Relaxed structures from a DFT study of gaseous VO(NH2)3; name: triamidooxovanadium

They can include metastable forms and fragments. An ion may have rearranged or come apart. Learned potentials proposed many of the starting structures.

The neutral form of VO(NH2)3 (6 H, 3 N, 1 O and 1 V atoms, singlet), relaxed in ωB97X-D3(BJ):
11
pbc="F F F"
V 0.2 0.196 -0.32
O 0.928 0.914 -1.491
N -0.305 1.444 0.936
H -0.309 2.438 0.76
H -0.326 1.247 1.926
N 1.341 -1.028 0.445
H 2.334 -1.052 0.264
H 1.021 -1.899 0.844
N -1.29 -0.666 -0.973
H -1.457 -0.821 -1.956
H -2.138 -0.774 -0.436

The cation of VO(NH2)3 (6 H, 3 N, 1 O and 1 V atoms, charge +1, doublet), relaxed in ωB97X-D3(BJ):
11
pbc="F F F"
V 0.327 0.255 -0.259
O 1.008 0.946 -1.444
N -0.291 1.471 0.935
H -0.247 2.475 0.792
H -0.649 1.261 1.863
N 1.344 -1.102 0.374
H 2.22 -1.398 -0.048
H 1.175 -1.616 1.234
N -1.31 -0.601 -0.993
H -1.586 -0.532 -1.974
H -1.991 -1.159 -0.477

The anion of VO(NH2)3 (6 H, 3 N, 1 O and 1 V atoms, charge -1, doublet), relaxed in ωB97X-D3(BJ):
11
pbc="F F F"
V 0.261 0.356 -0.275
O 0.873 1.08 -1.573
N -0.184 1.579 1.153
H -0.049 2.579 1.105
H -0.717 1.344 1.978
N 1.301 -1.191 0.302
H 2.297 -1.239 0.13
H 0.913 -2.121 0.192
N -1.349 -0.676 -0.687
H -1.218 -1.531 -1.218
H -2.127 -0.18 -1.108
